Relaxed surfaces of LaCaCu4 (Imm2)

Miller indices refer to the conventional cell with roughly a = 4.4 Å, b = 7.1 Å, c = 7.4 Å. A slab's termination, or an adsorbate's site, needn't be the most stable one. Unless it was free, the lattice is the bulk crystal's, which may come from another functional.

A (011) slab (2 Ca, 8 Cu and 2 La atoms), relaxed in RPBE with the first 6 atoms held:
12
Lattice="4.43 0 0 2.215 5.2741 0 0 0 23.9748" pbc="T T F"
La 2.215 2.451 6.641
Cu 4.43 4.513 6.868
Cu 4.43 0.268 7.401
Cu 4.43 2.506 8.686
Ca 2.215 0.256 9.633
Cu 2.215 3.408 9.608
La 4.43 2.545 11.81
Cu 2.215 4.684 11.918
Cu 2.215 0.35 12.856
Cu 2.215 2.622 14.046
Cu 4.43 3.634 14.555
Ca 4.43 0.461 14.923

A (011) slab (2 Ca, 8 Cu and 2 La atoms), relaxed in RPBE with the first 6 atoms held:
12
Lattice="4.43 0 0 2.215 5.2741 0 0 0 23.9748" pbc="T T F"
Ca 4.43 0.411 6.575
Cu 4.43 3.595 6.907
Cu 2.215 2.572 7.421
Cu 2.215 0.316 8.691
La 4.43 2.526 9.633
Cu 2.215 4.645 9.568
Ca 2.215 0.234 11.841
Cu 2.215 3.366 11.863
Cu 4.43 2.475 12.82
Cu 4.43 0.236 14.087
Cu 4.43 4.487 14.617
La 2.215 2.421 14.845

A (011) slab with N added as an adsorbate (4 Ca, 16 Cu, 4 La and 1 N atoms), relaxed in RPBE with the first 12 atoms held:
25
Lattice="2.215 5.2741 0 -6.645 5.2741 0 0 0 23.9748" pbc="T T F"
Ca 0 0.411 6.575
Ca -2.215 5.685 6.575
Cu -4.43 3.595 6.907
Cu 0 3.595 6.907
Cu -2.215 2.572 7.421
Cu -4.43 7.846 7.421
Cu -4.43 5.59 8.691
Cu 0 5.59 8.691
La 0 2.526 9.633
Cu -2.215 4.645 9.568
La -2.215 7.8 9.633
Cu -4.43 9.919 9.568
Ca -4.405 5.539 11.773
Ca -0.022 5.528 11.824
Cu -2.221 3.38 11.938
Cu -4.415 8.65 11.91
Cu 0.008 2.387 12.712
Cu -2.216 7.658 12.811
Cu -0.002 0.014 13.802
Cu -2.214 5.351 13.913
Cu -4.435 4.326 14.42
Cu 0.013 4.447 14.608
La -2.027 2.241 15.104
La -4.635 7.47 15.137
N 0.009 2.81 15.689

A (011) slab with N added as an adsorbate (4 Ca, 16 Cu, 4 La and 1 N atoms), relaxed in RPBE with the first 12 atoms held:
25
Lattice="2.215 5.2741 0 -6.645 5.2741 0 0 0 23.9748" pbc="T T F"
Ca 0 0.411 6.575
Ca -2.215 5.685 6.575
Cu -4.43 3.595 6.907
Cu 0 3.595 6.907
Cu -2.215 2.572 7.421
Cu -4.43 7.846 7.421
Cu -4.43 5.59 8.691
Cu 0 5.59 8.691
La 0 2.526 9.633
Cu -2.215 4.645 9.568
La -2.215 7.8 9.633
Cu -4.43 9.919 9.568
Ca -0.065 5.531 11.796
Cu -2.218 3.335 11.889
Ca -4.36 5.514 11.854
Cu -4.432 8.676 11.907
Cu 0.005 2.429 12.782
Cu -2.232 7.725 12.776
Cu 0.013 0.112 13.892
Cu -2.252 5.538 14.268
Cu 0.004 4.451 14.446
Cu -4.446 4.384 14.565
N -2.234 7.619 14.941
La -2.217 2.363 15.017
La -4.46 7.541 15.051

A (011) slab (4 Ca, 16 Cu and 4 La atoms), relaxed in RPBE with the first 12 atoms held:
24
Lattice="2.215 5.2741 0 -6.645 5.2741 0 0 0 23.9748" pbc="T T F"
Ca 0 0.411 6.575
Ca -2.215 5.685 6.575
Cu -4.43 3.595 6.907
Cu 0 3.595 6.907
Cu -2.215 2.572 7.421
Cu -4.43 7.846 7.421
Cu -4.43 5.59 8.691
Cu 0 5.59 8.691
La 0 2.526 9.633
Cu -2.215 4.645 9.568
La -2.215 7.8 9.633
Cu -4.43 9.919 9.568
Ca -4.433 5.514 11.822
Ca -0.007 5.517 11.819
Cu -2.219 3.377 11.881
Cu -4.435 8.657 11.889
Cu -0.005 2.45 12.817
Cu -2.221 7.726 12.817
Cu -0.011 0.188 14.04
Cu -2.227 5.467 14.047
Cu -4.438 4.438 14.567
Cu -0.004 4.434 14.558
La -2.222 2.375 14.853
La -4.438 7.651 14.856

A (011) slab with N2 added as an adsorbate (4 Ca, 16 Cu, 4 La and 2 N atoms), relaxed in RPBE with the first 12 atoms held:
26
Lattice="2.215 5.2741 0 -6.645 5.2741 0 0 0 23.9748" pbc="T T F"
Ca 0 0.411 6.575
Ca -2.215 5.685 6.575
Cu -4.43 3.595 6.907
Cu 0 3.595 6.907
Cu -2.215 2.572 7.421
Cu -4.43 7.846 7.421
Cu -4.43 5.59 8.691
Cu 0 5.59 8.691
La 0 2.526 9.633
Cu -2.215 4.645 9.568
La -2.215 7.8 9.633
Cu -4.43 9.919 9.568
Ca -4.465 5.546 11.773
Ca 0.03 5.519 11.792
Cu -2.221 3.386 11.921
Cu -4.424 8.648 11.95
Cu -0.005 2.402 12.832
Cu -2.21 7.621 12.753
Cu -2.211 5.334 13.874
Cu -0.018 0.138 14.009
Cu -4.443 4.352 14.346
Cu 0.002 4.348 14.469
La -2.34 2.286 14.996
La -4.331 7.536 15.031
N -2.066 7.615 16.645
N -3.026 7.456 17.294

A (011) slab with N2 added as an adsorbate (4 Ca, 16 Cu, 4 La and 2 N atoms), relaxed in RPBE with the first 12 atoms held:
26
Lattice="2.215 5.2741 0 -6.645 5.2741 0 0 0 23.9748" pbc="T T F"
La -2.215 2.451 6.641
La -4.43 7.725 6.641
Cu -4.43 4.513 6.868
Cu 0 4.513 6.868
Cu 0 0.268 7.401
Cu -2.215 5.542 7.401
Cu 0 2.506 8.686
Cu -2.215 7.78 8.686
Cu -2.215 3.408 9.608
Ca -4.43 5.53 9.633
Ca 0 5.53 9.633
Cu -4.43 8.683 9.608
La -0.001 2.541 11.802
La -2.216 7.809 11.805
Cu -2.207 4.672 11.943
Cu -4.42 9.953 11.926
Cu -4.425 5.639 12.854
Cu 0.003 5.632 12.859
Cu -2.208 2.64 14.022
Cu -4.422 7.91 14.031
Cu 0.01 3.65 14.531
Cu -4.422 3.657 14.522
Ca 0.01 0.478 14.923
Ca -2.202 5.757 14.964
N -2.193 5.639 17.683
N -2.193 5.607 18.797
